Relaxed structures from a DFT study of an adatom of Bi on free-standing monolayer PdSe2 (pentagonal)

They can include metastable forms and reference structures, such as a clean host or a free molecule. Learned potentials proposed many of the starting structures, and made any amorphous part.

A slab (BiPd24Se48, charge +2, net moment 1 μB), relaxed in r2SCAN+rVV10:
73
Lattice="16.9274 11.692 0 -16.9274 11.692 0 0 0 18" pbc="T T F"
Se -14.118 10.184 7.533
Se -8.462 16.029 7.649
Se -2.853 15.991 7.643
Se -1.246 18.942 7.632
Se -1.25 1.433 7.693
Se 4.401 7.239 7.738
Se 10.057 7.259 7.657
Se -8.461 10.172 7.727
Se -2.834 10.154 7.719
Se 2.806 10.158 7.733
Se 8.438 10.176 7.697
Se 14.033 10.165 7.676
Se -12.51 13.125 7.749
Se -6.834 13.08 7.697
Se -1.219 13.07 7.69
Se 4.433 13.078 7.738
Se 10.054 13.104 7.722
Se 2.809 15.972 7.716
Se -2.831 4.329 7.762
Se 2.815 4.316 7.789
Se -6.856 7.223 7.772
Se -1.221 7.231 7.753
Se 8.445 16.022 7.791
Se 4.483 18.883 7.761
Pd 7.852 6.558 8.438
Pd -6.251 15.323 8.426
Pd -0.633 15.31 8.426
Pd -3.447 18.232 8.407
Pd -0.685 21.186 8.439
Pd -0.617 3.631 8.519
Pd 5.05 3.638 8.512
Pd 2.195 6.545 8.537
Pd -3.439 6.553 8.527
Pd -11.916 9.482 8.499
Pd -6.257 9.465 8.502
Pd -0.619 9.466 8.495
Pd 5.024 9.468 8.492
Pd 10.655 9.479 8.451
Pd -14.731 12.358 8.542
Pd -9.028 12.421 8.499
Pd -3.434 12.395 8.464
Pd 2.205 12.391 8.487
Pd 7.844 12.396 8.493
Pd 13.474 12.396 8.466
Pd 5.021 15.308 8.525
Pd 10.665 15.322 8.523
Pd 2.229 18.202 8.458
Pd -9.078 6.557 8.557
Se 1.524 20.433 9.016
Se 5.65 5.873 9.247
Se 7.253 8.781 9.229
Se -5.641 11.705 9.245
Se -0.017 11.703 9.239
Se 11.258 11.704 9.233
Se 16.827 11.728 9.237
Se -11.243 11.763 9.245
Se -4.037 14.636 9.205
Se 1.569 14.616 9.237
Se -9.615 14.68 9.233
Se -0.031 17.545 9.158
Se -5.658 17.555 9.175
Se -4.065 20.453 9.208
Se -4.048 2.924 9.265
Se 1.594 2.925 9.306
Se -5.65 5.854 9.307
Se -0.029 5.865 9.307
Se -9.666 8.807 9.28
Se -4.038 8.79 9.266
Se 1.597 8.785 9.27
Se 5.633 11.691 9.264
Se 7.234 14.611 9.292
Se 5.644 17.526 9.331
Bi -13.661 10.42 10.467

A slab (BiPd24Se48, charge +2, net moment 1 μB), relaxed in r2SCAN+rVV10:
73
Lattice="16.9274 11.692 0 -16.9274 11.692 0 0 0 18" pbc="T T F"
Se -6.885 7.285 7.531
Se 8.401 15.995 7.548
Se -8.506 10.188 7.606
Se -1.213 1.41 7.66
Se -2.793 4.381 7.702
Se -6.872 13.13 7.707
Se 4.401 13.057 7.739
Se 10.079 13.05 7.685
Se 4.371 7.211 7.843
Se 2.788 10.129 7.817
Se 8.469 10.122 7.78
Se -2.799 10.192 7.772
Se -1.198 13.111 7.842
Se -8.482 16.027 7.76
Se 2.771 15.98 7.794
Se 4.373 18.923 7.782
Se 2.731 4.291 7.931
Se -1.187 7.244 7.851
Se 10.088 7.26 7.872
Se -12.623 13.041 7.862
Se -2.788 16.082 7.95
Se -14.206 10.121 8.099
Se -1.144 19.013 8.216
Pd -9.082 6.545 8.332
Se 14.282 10.16 8.283
Pd 10.615 15.344 8.322
Pd -6.285 9.492 8.365
Pd -9.096 12.398 8.434
Pd -3.452 6.575 8.467
Pd -11.908 9.447 8.55
Pd 5.02 9.45 8.546
Pd -3.438 12.41 8.532
Pd 7.859 12.376 8.456
Pd -6.267 15.331 8.541
Pd 5.022 15.295 8.454
Pd -0.607 3.648 8.602
Pd 4.98 3.589 8.574
Pd 7.846 6.546 8.563
Pd -0.611 9.479 8.609
Pd 10.681 9.49 8.634
Pd 2.206 12.366 8.569
Pd 13.483 12.429 8.618
Pd 2.173 6.541 8.677
Pd -0.596 15.311 8.693
Pd 2.231 18.175 8.692
Pd -3.41 18.271 8.792
Pd -14.714 12.352 8.942
Se -4.138 3.036 9.144
Se -5.728 5.895 9.071
Se -9.645 8.766 9.149
Se -4.096 8.798 9.203
Se -5.686 11.7 9.188
Se 5.649 11.693 9.24
Se -9.698 14.607 9.247
Se 7.266 14.632 9.152
Se 5.673 17.519 9.188
Se 5.633 5.818 9.308
Se 7.239 8.776 9.322
Se -11.276 11.676 9.281
Se -4.067 14.617 9.329
Pd -0.485 21.126 9.252
Se 1.607 8.793 9.396
Se -0.014 11.708 9.369
Se 11.228 11.76 9.35
Se 1.646 14.583 9.358
Se -5.67 17.536 9.389
Se -0.056 5.881 9.461
Se 1.626 2.948 9.564
Se 0.057 17.475 9.582
Se -4.104 20.473 9.574
Se 1.773 20.321 9.703
Bi -1.409 1.541 10.32
Se -16.431 11.383 10.469

A slab (BiPd24Se48, net moment 1 μB), relaxed in r2SCAN+rVV10:
73
Lattice="16.9274 11.692 0 -16.9274 11.692 0 0 0 18" pbc="T T F"
Se -6.896 7.28 7.507
Se 8.402 15.999 7.529
Se -2.819 4.349 7.634
Se -8.506 10.196 7.612
Se -2.82 10.19 7.649
Se -1.206 7.248 7.7
Se 2.811 10.133 7.7
Se 10.068 13.049 7.67
Se -6.88 13.125 7.692
Se -1.219 13.118 7.72
Se 4.414 13.064 7.665
Se 2.788 15.989 7.7
Se 4.382 18.937 7.744
Se -1.217 1.369 7.778
Se 4.407 7.209 7.777
Se 8.478 10.128 7.761
Se -8.478 16.023 7.782
Se 2.777 4.28 7.878
Se 10.091 7.25 7.851
Se -12.627 13.061 7.87
Se -2.803 16.082 7.865
Se -14.196 10.124 8.082
Se -1.163 19.016 8.116
Se 14.285 10.176 8.217
Pd -9.085 6.544 8.316
Pd -6.281 9.49 8.33
Pd 10.613 15.339 8.301
Pd -3.456 6.568 8.366
Pd -3.439 12.406 8.442
Pd 2.208 12.368 8.448
Pd 7.848 12.379 8.426
Pd 5.022 15.299 8.405
Pd -0.654 3.651 8.525
Pd 2.19 6.541 8.55
Pd -11.905 9.449 8.548
Pd -0.623 9.481 8.453
Pd 5.023 9.454 8.489
Pd -9.093 12.401 8.452
Pd -6.259 15.325 8.527
Pd 5 3.6 8.583
Pd 7.852 6.549 8.558
Pd 10.687 9.485 8.608
Pd 13.469 12.43 8.638
Pd -0.601 15.31 8.572
Pd 2.233 18.173 8.616
Pd -3.411 18.27 8.734
Pd -14.717 12.344 8.944
Se -5.708 5.888 9.03
Se -4.135 3.032 9.13
Se -9.647 8.759 9.142
Se -4.078 8.792 9.119
Se 7.253 14.629 9.118
Se 1.585 8.789 9.246
Se -5.666 11.691 9.161
Se -0.013 11.701 9.218
Se 5.633 11.7 9.199
Se 1.634 14.583 9.245
Se 5.667 17.521 9.166
Pd -0.483 21.11 9.171
Se 5.634 5.837 9.297
Se -0.047 5.883 9.287
Se 7.231 8.781 9.29
Se -11.277 11.682 9.283
Se 11.225 11.751 9.328
Se -9.688 14.604 9.278
Se -4.05 14.607 9.276
Se -5.655 17.531 9.368
Se 1.534 2.949 9.481
Se 0.05 17.466 9.466
Se -4.083 20.478 9.528
Se 1.76 20.298 9.656
Se 0.518 23.012 10.45
Bi -1.37 1.49 10.493

A slab (BiPd24Se48, net moment 1 μB), relaxed in r2SCAN+rVV10:
73
Lattice="16.9274 11.692 0 -16.9274 11.692 0 0 0 18" pbc="T T F"
Se -3.005 4.454 7.311
Se -1.131 1.368 7.506
Se -6.957 7.304 7.696
Se -1.239 7.319 7.652
Se -2.859 10.244 7.756
Se 10.053 13.056 7.817
Se 8.367 16.003 7.774
Pd -0.702 3.781 7.945
Se -8.542 10.206 7.915
Se -1.219 13.146 7.921
Se 4.41 13.067 7.947
Se 2.819 10.116 7.952
Se 8.472 10.123 8.01
Se -6.9 13.144 7.952
Se 2.794 16.005 8.031
Se 10.065 7.267 8.115
Se -8.497 16.033 8.081
Se -2.798 16.095 8.094
Se 4.38 18.945 8.119
Se 4.348 7.148 8.167
Pd -3.499 6.612 8.295
Se 14.352 10.191 8.311
Se -12.594 13.013 8.348
Pd 10.62 15.345 8.409
Se -1.128 19.013 8.35
Se 2.613 4.101 8.53
Pd -6.293 9.5 8.532
Pd -0.666 9.499 8.53
Se -14.181 10.134 8.47
Pd -9.098 6.542 8.598
Pd -3.445 12.432 8.631
Pd 13.584 12.472 8.553
Pd 2.197 12.354 8.701
Pd 7.86 12.374 8.667
Pd 5.025 15.293 8.717
Pd 5.01 9.427 8.78
Pd 10.717 9.517 8.785
Pd -9.08 12.404 8.789
Pd -6.261 15.345 8.783
Pd -0.605 15.318 8.823
Pd 2.096 6.476 8.858
Pd 7.839 6.554 8.867
Pd -11.889 9.44 8.947
Pd -3.395 18.296 8.931
Se -4.023 3.078 8.972
Pd 4.982 3.566 9.007
Pd 2.226 18.18 8.973
Se -5.679 5.893 9.119
Se -0.215 5.818 9.208
Se -4.062 8.79 9.216
Se 1.487 8.751 9.396
Se -5.653 11.693 9.374
Se -0.046 11.686 9.401
Se 5.646 11.684 9.449
Se 11.366 11.804 9.383
Se 7.272 14.618 9.385
Pd -0.493 21.137 9.381
Se -9.619 8.744 9.474
Pd -14.624 12.287 9.495
Se -4.045 14.623 9.506
Se 1.613 14.561 9.519
Se 5.68 17.504 9.503
Se 7.234 8.793 9.573
Se -9.67 14.616 9.607
Se -5.632 17.558 9.599
Se 5.633 5.823 9.67
Se -11.205 11.65 9.72
Se -4.037 20.534 9.662
Se 0.023 17.466 9.758
Se 1.716 20.311 10.001
Bi -0.895 2.059 10.099
Se 1.88 2.817 10.44
Se 0.33 23.077 10.689

A slab (BiPd24Se48, charge +1), relaxed in r2SCAN+rVV10:
73
Lattice="16.9274 11.692 0 -16.9274 11.692 0 0 0 18" pbc="T T F"
Se -1.215 1.415 7.606
Se -6.895 7.291 7.558
Se 8.392 16.003 7.578
Se -2.787 4.393 7.685
Se -8.498 10.194 7.658
Se -6.867 13.118 7.736
Se 10.069 13.055 7.673
Se 8.463 10.123 7.784
Se -2.794 10.188 7.81
Se 4.395 13.064 7.769
Se -8.475 16.026 7.779
Se 2.78 15.983 7.822
Se 4.383 18.924 7.805
Se 2.733 4.298 7.94
Se 4.365 7.219 7.873
Se -1.19 7.256 7.882
Se 10.086 7.255 7.868
Se 2.787 10.133 7.853
Se -12.613 13.044 7.876
Se -1.204 13.108 7.878
Se -2.788 16.067 7.949
Se -14.196 10.123 8.092
Se 14.282 10.16 8.228
Se -1.14 19.004 8.187
Pd 10.613 15.346 8.318
Pd -9.085 6.549 8.368
Pd -6.28 9.493 8.405
Pd -3.454 6.576 8.478
Pd -9.092 12.403 8.476
Pd 7.857 12.376 8.463
Pd 5.024 15.299 8.496
Pd -0.606 3.648 8.585
Pd 4.981 3.593 8.589
Pd 7.847 6.547 8.573
Pd -11.907 9.449 8.582
Pd 5.02 9.455 8.578
Pd 10.681 9.49 8.616
Pd -3.439 12.407 8.568
Pd 2.205 12.371 8.606
Pd 13.48 12.429 8.562
Pd -6.264 15.329 8.559
Pd 2.173 6.542 8.707
Pd -0.61 9.481 8.654
Pd -0.595 15.312 8.707
Pd 2.235 18.181 8.708
Pd -3.405 18.269 8.774
Pd -14.706 12.353 8.941
Se -4.134 3.034 9.114
Se -5.727 5.891 9.085
Se -9.65 8.765 9.19
Se -4.096 8.79 9.243
Se -5.683 11.699 9.244
Se 7.266 14.626 9.177
Se 5.674 17.526 9.239
Pd -0.488 21.127 9.202
Se 5.638 5.822 9.331
Se 7.241 8.775 9.333
Se -11.273 11.682 9.313
Se 5.653 11.7 9.27
Se 11.236 11.761 9.324
Se -9.7 14.613 9.266
Se 1.608 8.795 9.441
Se -0.011 11.711 9.405
Se -4.068 14.618 9.357
Se 1.642 14.594 9.395
Se -5.659 17.539 9.39
Se -0.057 5.871 9.473
Se -4.095 20.478 9.537
Se 1.62 2.945 9.565
Se 0.057 17.48 9.576
Se 1.762 20.332 9.7
Bi -1.412 1.53 10.263
Se -16.44 11.376 10.442

A slab (BiPd24Se48, charge +1), relaxed in r2SCAN+rVV10:
73
Lattice="16.9274 11.692 0 -16.9274 11.692 0 0 0 18" pbc="T T F"
Se -2.83 4.387 7.416
Se -6.916 7.279 7.424
Se -1.035 1.443 7.514
Se -1.21 7.332 7.513
Se -2.828 10.246 7.502
Se 8.434 15.974 7.53
Se -8.539 10.195 7.595
Se 10.107 13.045 7.638
Se -6.921 13.146 7.644
Se 2.818 10.112 7.692
Se -1.221 13.145 7.656
Se 4.421 13.056 7.652
Se 2.804 15.991 7.73
Se 8.488 10.105 7.784
Se -8.519 16.038 7.785
Se -2.804 16.092 7.842
Se 4.379 18.926 7.81
Se 4.299 7.136 7.939
Se 10.058 7.259 7.892
Pd -0.574 3.829 8.015
Se -12.678 12.988 8.073
Se -1.128 18.998 8.133
Pd -3.447 6.599 8.168
Pd -6.292 9.497 8.233
Se -14.213 10.11 8.233
Se 14.352 10.167 8.162
Pd 10.676 15.339 8.242
Pd -9.072 6.524 8.298
Pd -0.645 9.525 8.34
Se 2.457 4.099 8.367
Pd -9.115 12.397 8.449
Pd -3.455 12.431 8.354
Pd 2.208 12.358 8.427
Pd 7.886 12.361 8.425
Pd 5.042 15.283 8.414
Pd 5.01 9.419 8.515
Pd 13.635 12.46 8.474
Pd -6.289 15.334 8.508
Pd 7.817 6.544 8.609
Pd -11.905 9.423 8.639
Pd 10.723 9.498 8.59
Pd -0.604 15.311 8.56
Pd 4.899 3.543 8.706
Pd 2.068 6.51 8.731
Pd 2.237 18.153 8.696
Pd -3.399 18.279 8.713
Se -5.669 5.908 8.919
Se -4.07 8.81 8.947
Se -4.017 3.035 8.975
Se -9.627 8.733 9.145
Se -5.677 11.698 9.072
Se 7.281 14.609 9.119
Se -0.238 5.934 9.175
Se 1.525 8.816 9.224
Se -0.038 11.723 9.164
Se 5.654 11.678 9.162
Se 11.382 11.774 9.221
Se -4.068 14.612 9.231
Se 1.63 14.565 9.238
Se 5.696 17.496 9.189
Pd -0.489 21.093 9.212
Se 7.224 8.782 9.333
Pd -14.649 12.245 9.312
Se -9.741 14.603 9.258
Se 5.606 5.789 9.391
Se -11.227 11.637 9.398
Se -5.645 17.532 9.363
Se 0.04 17.441 9.512
Se -4.044 20.501 9.489
Se 1.741 20.259 9.769
Bi -0.929 1.897 10.147
Se 1.839 2.76 10.298
Se 0.371 22.973 10.584

A slab (BiPd24Se48, charge +1, net moment 2 μB), relaxed in r2SCAN+rVV10:
73
Lattice="16.9274 11.692 0 -16.9274 11.692 0 0 0 18" pbc="T T F"
Se -6.886 7.277 7.451
Se -8.497 10.199 7.523
Se 8.415 16.001 7.476
Se -2.811 10.188 7.626
Se -6.872 13.122 7.614
Se 4.406 13.069 7.6
Se 10.076 13.066 7.599
Se 2.776 15.992 7.641
Se 4.379 18.932 7.631
Se -2.81 4.341 7.668
Se -1.211 7.243 7.705
Se 4.392 7.222 7.72
Se 2.801 10.139 7.661
Se 8.474 10.13 7.683
Se -1.22 13.117 7.691
Se -8.477 16.029 7.687
Se -1.186 1.396 7.756
Se 2.771 4.306 7.81
Se 10.089 7.252 7.783
Se -12.601 13.067 7.76
Se -2.813 16.071 7.816
Se -14.204 10.151 7.932
Se -1.176 18.994 8.04
Pd -9.088 6.55 8.238
Se 14.227 10.155 8.151
Pd -6.282 9.491 8.273
Pd 5.017 15.306 8.333
Pd 10.614 15.343 8.282
Pd -3.46 6.567 8.373
Pd -11.918 9.456 8.42
Pd -0.619 9.482 8.443
Pd 5.022 9.463 8.428
Pd -9.091 12.403 8.361
Pd -3.444 12.405 8.408
Pd 2.206 12.375 8.409
Pd 7.854 12.383 8.352
Pd 5.002 3.606 8.486
Pd 2.184 6.553 8.523
Pd 7.848 6.552 8.475
Pd 10.677 9.485 8.544
Pd -6.265 15.324 8.454
Pd -0.606 15.314 8.534
Pd 2.227 18.189 8.527
Pd -0.632 3.635 8.579
Pd 13.514 12.429 8.649
Pd -3.423 18.262 8.679
Pd -14.727 12.382 8.782
Se -5.73 5.904 9.014
Se -9.665 8.769 9.039
Pd -0.531 21.123 9.035
Se -4.087 8.798 9.088
Se -5.68 11.696 9.107
Se 5.639 11.71 9.127
Se 7.246 14.633 9.051
Se 5.658 17.534 9.076
Se -4.147 3.035 9.152
Se 5.634 5.84 9.221
Se 1.599 8.805 9.233
Se 7.233 8.786 9.219
Se -11.276 11.678 9.182
Se -0.012 11.708 9.195
Se 11.226 11.753 9.245
Se -9.687 14.61 9.182
Se -4.063 14.606 9.231
Se 1.635 14.594 9.204
Se -0.043 5.897 9.301
Se -5.67 17.526 9.306
Se 1.606 2.974 9.42
Se 0.056 17.478 9.408
Se 1.743 20.341 9.512
Se -4.109 20.461 9.487
Se -16.563 11.444 10.122
Bi -1.522 1.61 10.549

A slab (BiPd24Se48, charge +1), relaxed in HSE06:
73
Lattice="17.0428 11.6918 0 -17.0428 11.6918 0 0 0 17" pbc="T T F"
Se -1.266 1.412 7.088
Se -6.959 7.282 7.093
Se 8.463 15.999 7.132
Se -2.809 4.383 7.16
Se -8.55 10.186 7.195
Se -6.931 13.113 7.244
Se 10.119 13.059 7.211
Se 4.399 7.216 7.346
Se -1.223 7.254 7.309
Se 2.829 10.138 7.309
Se 8.527 10.124 7.303
Se -2.817 10.188 7.263
Se -1.229 13.109 7.333
Se 4.427 13.069 7.275
Se -8.529 16.02 7.29
Se 2.819 15.988 7.333
Se 2.777 4.288 7.416
Se 10.139 7.254 7.376
Se -12.694 13.032 7.403
Se -2.808 16.065 7.43
Se 4.415 18.922 7.359
Se -14.265 10.12 7.634
Se 14.362 10.15 7.735
Se -1.163 19.002 7.682
Pd 10.691 15.347 7.837
Pd -9.147 6.547 7.9
Pd -3.479 6.577 7.93
Pd -6.32 9.491 7.898
Pd -0.621 3.65 8.017
Pd 5.054 9.455 8.044
Pd -9.152 12.403 7.985
Pd -3.463 12.409 8.017
Pd 7.903 12.375 7.973
Pd 13.558 12.422 8.03
Pd -6.308 15.327 8.038
Pd 5.06 15.3 8.006
Pd 5.022 3.592 8.074
Pd 2.19 6.542 8.128
Pd 7.898 6.547 8.058
Pd -11.979 9.449 8.115
Pd -0.619 9.482 8.061
Pd 10.747 9.488 8.114
Pd 2.22 12.372 8.052
Pd -0.606 15.311 8.157
Pd 2.25 18.182 8.208
Pd -3.433 18.267 8.249
Pd -14.795 12.352 8.45
Se -4.148 3.025 8.572
Se -5.74 5.895 8.567
Se -9.719 8.769 8.697
Se -4.115 8.796 8.677
Se -5.702 11.703 8.698
Se 5.689 11.697 8.739
Se -9.773 14.621 8.747
Se 7.3 14.623 8.678
Se 5.723 17.523 8.748
Pd -0.502 21.122 8.69
Se 5.677 5.829 8.782
Se 1.601 8.796 8.829
Se 7.274 8.776 8.798
Se -11.336 11.689 8.812
Se -0.007 11.708 8.804
Se 11.325 11.761 8.801
Se -4.101 14.62 8.799
Se 1.63 14.591 8.832
Se -5.688 17.539 8.848
Se -0.052 5.88 8.852
Se 1.605 2.963 8.999
Se 0.056 17.477 9.022
Se -4.137 20.472 9.009
Se 1.745 20.335 9.183
Bi -1.395 1.506 9.719
Se -16.549 11.37 9.911

A slab (BiPd24Se48, charge -1), relaxed in r2SCAN+rVV10:
73
Lattice="16.9274 11.692 0 -16.9274 11.692 0 0 0 18" pbc="T T F"
Se -2.778 4.322 7.422
Se -6.911 7.28 7.384
Se -2.835 10.194 7.428
Se 2.836 10.153 7.422
Se 8.42 16.005 7.424
Se -1.19 7.228 7.46
Se 4.46 7.219 7.533
Se -8.53 10.211 7.537
Se -1.238 13.129 7.524
Se 4.44 13.088 7.472
Se 2.85 4.305 7.594
Se 10.091 13.037 7.587
Se -6.921 13.132 7.627
Se 2.79 16.011 7.555
Se 8.5 10.13 7.674
Se 4.361 18.963 7.683
Se -1.19 1.283 7.835
Se 10.1 7.247 7.798
Se -8.495 16.009 7.754
Se -2.823 16.087 7.779
Se -12.792 13.11 7.952
Se -14.233 10.141 8.15
Se -1.178 19.01 8.089
Pd -9.089 6.547 8.216
Pd -3.429 6.554 8.152
Pd 2.238 6.555 8.234
Pd -6.286 9.486 8.198
Pd -0.621 9.476 8.183
Pd 2.223 12.373 8.204
Pd 10.641 15.334 8.175
Pd 5.026 9.466 8.276
Se 14.299 10.16 8.276
Pd -3.444 12.397 8.275
Pd 7.854 12.385 8.309
Pd 5.023 15.311 8.257
Pd -0.627 3.633 8.369
Pd -9.133 12.41 8.398
Pd -0.609 15.297 8.428
Pd 4.987 3.632 8.51
Pd 7.849 6.553 8.47
Pd -11.93 9.462 8.517
Pd -6.268 15.316 8.472
Pd 2.225 18.159 8.546
Pd 10.688 9.482 8.565
Pd 13.465 12.409 8.585
Pd -3.424 18.255 8.7
Se -5.666 5.882 8.865
Se -4.056 8.775 8.907
Se 1.596 8.789 8.942
Se -4.081 3.033 8.967
Se 0.039 5.876 9.018
Se -5.655 11.675 9.033
Se 0.007 11.68 8.959
Se 5.62 11.711 9.025
Se 7.246 14.63 8.987
Se 5.6 5.88 9.147
Se -9.659 8.759 9.055
Pd -14.793 12.292 9.139
Se 1.635 14.56 9.056
Se 5.665 17.517 9.061
Se 7.195 8.786 9.16
Se -11.319 11.703 9.241
Se -4.046 14.578 9.171
Pd -0.498 21.053 9.235
Se 11.224 11.758 9.274
Se -9.726 14.604 9.26
Se -5.669 17.515 9.321
Se 0.047 17.421 9.381
Se -4.11 20.449 9.53
Se 1.759 20.24 9.672
Se 1.294 2.85 9.799
Bi -1.08 1.654 10.522
Se 0.473 22.87 10.616

A slab (BiPd24Se48, charge -1, net moment 2 μB), relaxed in r2SCAN+rVV10:
73
Lattice="16.9274 11.692 0 -16.9274 11.692 0 0 0 18" pbc="T T F"
Se -2.798 4.389 7.487
Se -6.925 7.305 7.495
Se 8.374 16.005 7.537
Se -1.249 1.393 7.747
Se -1.172 7.264 7.684
Se -8.52 10.207 7.676
Se -2.809 10.213 7.669
Se 10.072 13.031 7.719
Se 4.406 13.074 7.74
Se 4.411 7.215 7.836
Se 2.814 10.147 7.759
Se 8.491 10.126 7.839
Se -6.878 13.138 7.761
Se -1.212 13.138 7.803
Se 2.773 16.001 7.813
Se 2.779 4.281 7.93
Se -12.626 13.061 7.946
Se -8.475 16.027 7.875
Se 4.358 18.94 7.874
Se 10.099 7.252 7.951
Se -2.794 16.091 7.988
Se -14.207 10.108 8.215
Pd -9.093 6.548 8.349
Pd -3.435 6.589 8.286
Pd -6.283 9.497 8.348
Se 14.338 10.158 8.321
Pd 10.605 15.347 8.253
Se -1.164 19.005 8.253
Pd -0.661 3.669 8.502
Pd -0.62 9.49 8.477
Pd -9.089 12.41 8.53
Pd -3.435 12.41 8.502
Pd 2.206 12.374 8.528
Pd 7.847 12.385 8.479
Pd 5.017 15.304 8.483
Pd 2.19 6.542 8.588
Pd 7.852 6.552 8.641
Pd 5.022 9.46 8.551
Pd -6.257 15.328 8.62
Pd 4.998 3.606 8.654
Pd -11.906 9.452 8.655
Pd 10.694 9.49 8.7
Pd 13.461 12.411 8.68
Pd -0.597 15.311 8.7
Pd 2.222 18.169 8.773
Pd -3.416 18.267 8.864
Se -4.114 3.083 9.019
Se -5.676 5.883 8.952
Pd -14.715 12.356 9.024
Se -4.072 8.783 9.101
Se -9.637 8.754 9.209
Se -5.66 11.683 9.204
Se 7.261 14.64 9.153
Se -0.062 5.902 9.308
Se 1.575 8.784 9.285
Se -0.015 11.696 9.284
Se 5.634 11.705 9.262
Se 5.685 17.517 9.252
Pd -0.466 21.083 9.309
Se 5.628 5.843 9.364
Se 7.226 8.786 9.36
Se -11.273 11.691 9.361
Se 11.211 11.766 9.418
Se -9.694 14.611 9.367
Se -4.052 14.598 9.37
Se 1.639 14.576 9.355
Se 1.495 2.947 9.512
Se -5.662 17.529 9.479
Se 0.043 17.458 9.623
Se -4.073 20.49 9.626
Se 1.783 20.296 9.829
Bi -1.42 1.548 10.479
Se -16.464 11.372 10.513

A slab (BiPd24Se48, charge -2, net moment 1 μB), relaxed in r2SCAN+rVV10:
73
Lattice="16.9274 11.692 0 -16.9274 11.692 0 0 0 18" pbc="T T F"
Se -2.731 4.315 7.273
Se -1.155 7.233 7.299
Se -6.947 7.293 7.272
Se -2.817 10.223 7.33
Se 2.846 10.169 7.337
Se 2.887 4.31 7.415
Se 4.484 7.23 7.442
Se 4.437 13.11 7.448
Se 8.393 16.009 7.36
Se -8.558 10.232 7.508
Se -1.232 13.162 7.516
Se 10.102 13.018 7.59
Se -6.935 13.147 7.621
Se 2.771 16.035 7.594
Se 8.521 10.127 7.691
Se 4.327 18.969 7.733
Se -1.17 1.254 7.774
Se -8.501 16.015 7.785
Se 10.108 7.244 7.881
Se -2.813 16.108 7.882
Pd -3.396 6.555 7.966
Se -12.849 13.118 7.972
Pd 2.252 6.549 8.095
Pd -6.297 9.489 8.1
Pd -0.608 9.473 8.07
Pd 10.634 15.346 8.076
Pd -9.107 6.553 8.157
Pd 5.025 9.475 8.216
Pd -3.44 12.399 8.237
Pd 2.225 12.373 8.165
Pd -0.615 3.622 8.281
Se -14.267 10.131 8.281
Pd 7.852 12.392 8.292
Pd 5.016 15.324 8.254
Se -1.184 19.002 8.258
Pd -9.153 12.428 8.386
Pd 4.967 3.64 8.466
Pd 7.835 6.557 8.488
Se 14.334 10.149 8.541
Pd -6.281 15.312 8.514
Pd -0.602 15.296 8.5
Pd -11.944 9.47 8.552
Pd 10.686 9.482 8.643
Pd 13.475 12.416 8.627
Se -5.637 5.896 8.704
Se -4.052 8.761 8.745
Pd 2.222 18.156 8.657
Se -4.071 3.073 8.832
Se 1.607 8.774 8.831
Pd -3.439 18.241 8.846
Se 0.053 5.872 8.873
Se 0.011 11.661 8.9
Se 7.249 14.642 8.947
Se -9.657 8.759 9.027
Se -5.654 11.656 8.972
Se 5.611 11.716 8.99
Se 5.567 5.892 9.094
Se 7.173 8.793 9.149
Se 1.649 14.538 9.078
Se 5.675 17.523 9.067
Se -11.334 11.72 9.234
Pd -14.812 12.311 9.228
Se -4.061 14.551 9.196
Se 11.213 11.781 9.32
Se -9.762 14.613 9.269
Se -5.692 17.494 9.416
Pd -0.467 21.01 9.442
Se 0.058 17.393 9.51
Se -4.156 20.424 9.684
Se 1.242 2.871 9.828
Se 1.822 20.218 9.851
Bi -1.135 1.678 10.462
Se 0.447 22.922 10.728

A slab (BiPd24Se48, charge -2, net moment 1 μB), relaxed in r2SCAN+rVV10:
73
Lattice="16.9274 11.692 0 -16.9274 11.692 0 0 0 18" pbc="T T F"
Se 4.41 7.191 7.145
Se 2.804 10.186 7.052
Se 4.437 13.139 7.148
Se -2.698 4.352 7.305
Se 8.548 10.143 7.299
Se -2.853 10.196 7.326
Se -1.265 13.127 7.329
Se 10.15 13.072 7.303
Se 8.469 16.043 7.282
Se -1.18 7.244 7.361
Se -6.898 7.29 7.371
Se 2.79 16.066 7.418
Se 10.083 7.229 7.51
Se -0.925 1.298 7.57
Se 2.529 4.196 7.564
Se -8.557 10.203 7.576
Se -6.976 13.111 7.553
Se -8.551 15.968 7.574
Se -2.821 16.077 7.589
Se 4.333 18.997 7.728
Pd 5.012 9.465 7.834
Pd -0.362 3.718 7.913
Pd 2.237 12.397 7.904
Se -1.133 18.989 7.944
Pd 2.213 6.587 7.996
Pd -0.609 9.5 8.012
Se 14.448 10.183 8.025
Pd 7.898 12.382 7.976
Pd 5.032 15.315 8.048
Pd 10.701 15.328 8.005
Pd -3.408 6.559 8.055
Pd -3.458 12.408 8.14
Pd -9.08 6.541 8.168
Pd 7.812 6.543 8.158
Pd -6.289 9.495 8.178
Pd 10.731 9.483 8.201
Pd -0.612 15.281 8.249
Se -14.281 10.125 8.336
Pd 13.641 12.431 8.281
Se -12.94 13.041 8.26
Pd -6.305 15.318 8.308
Pd -9.18 12.413 8.387
Pd 4.803 3.609 8.461
Pd -3.413 18.258 8.453
Pd -11.949 9.451 8.629
Se 5.64 11.692 8.616
Pd 2.207 18.142 8.551
Se 1.649 8.834 8.659
Se 7.175 8.802 8.736
Se 0.043 11.704 8.732
Se 7.26 14.591 8.737
Se -3.993 2.998 8.757
Se -5.621 5.855 8.794
Se 5.527 5.914 8.815
Se -4.043 8.782 8.829
Se 1.644 14.543 8.845
Se 0.107 5.884 8.877
Se 11.364 11.742 8.884
Se -5.653 11.699 8.958
Se -4.069 14.603 8.995
Se 5.677 17.469 8.979
Se -9.661 8.724 9.083
Se -9.84 14.65 9.111
Se -5.679 17.545 9.065
Se -4.075 20.483 9.19
Pd -0.506 21.018 9.189
Se 0.003 17.374 9.278
Se -11.289 11.681 9.369
Pd -14.754 12.138 9.623
Se 1.703 20.162 9.779
Bi -0.753 1.97 10.232
Se 0.201 22.81 10.725
Se 1.731 2.45 10.948
